Relaxed point defects in Tm6Ni3Zn2 (Imm2)

Each is one defect in a periodic cell, named by the atoms that it adds and removes. Nearby atoms may have rearranged, and its site needn't be the most stable one. Unless it was free, the lattice is the bulk crystal's, which may come from another functional.

One interstitial H atom (HNi12Tm24Zn8, net moment 0.7 μB), relaxed in r2SCAN with the lattice free:
45
Lattice="4.1353 7.1497 0.0022 -4.1334 7.1486 0.0027 2.066 -1.7817 15.651" pbc="T T T"
Zn 0.003 3.618 0.087
Zn 0.005 14.244 0.087
Tm -2.065 5.354 1.627
Tm 2.074 5.355 1.628
Tm -2.064 8.928 1.603
Tm 2.077 8.929 1.602
Tm 0.004 3.567 3.853
Tm 4.137 7.147 3.854
Tm 0.007 7.153 3.865
Tm 0.006 10.709 3.867
Ni -2.064 8.932 4.347
Ni 2.073 8.932 4.349
Ni -2.064 5.359 4.36
Ni 2.071 5.36 4.361
Ni 0.004 1.787 5.939
Ni 0.005 5.357 5.939
Ni 4.139 5.354 5.939
Ni 0.006 8.935 5.951
Tm 2.069 3.574 6.568
Tm -2.065 7.148 6.561
Tm 2.072 7.147 6.574
Tm 2.073 10.715 6.57
Tm 0.012 1.799 8.791
Tm -0.004 5.351 8.789
Tm 4.148 5.351 8.789
Tm -0.004 8.947 8.795
Ni 2.071 3.593 9.606
Ni -2.063 7.149 9.583
Ni 2.071 7.148 9.593
Ni 2.072 10.709 9.61
Zn 0.003 3.576 11.134
Zn 4.139 3.578 11.132
Zn 0.03 7.149 11.061
Zn 4.112 7.15 11.058
Tm 2.07 1.748 11.808
Tm -2.065 5.406 11.811
Tm 2.071 5.373 11.832
Tm 2.07 8.928 11.835
H 2.068 0.003 13.113
Tm -0.111 7.152 14.102
Tm 4.248 7.151 14.102
Tm 0.005 3.577 14.154
Tm 4.136 3.579 14.155
Zn 2.071 5.392 15.629
Zn 2.069 8.909 15.631
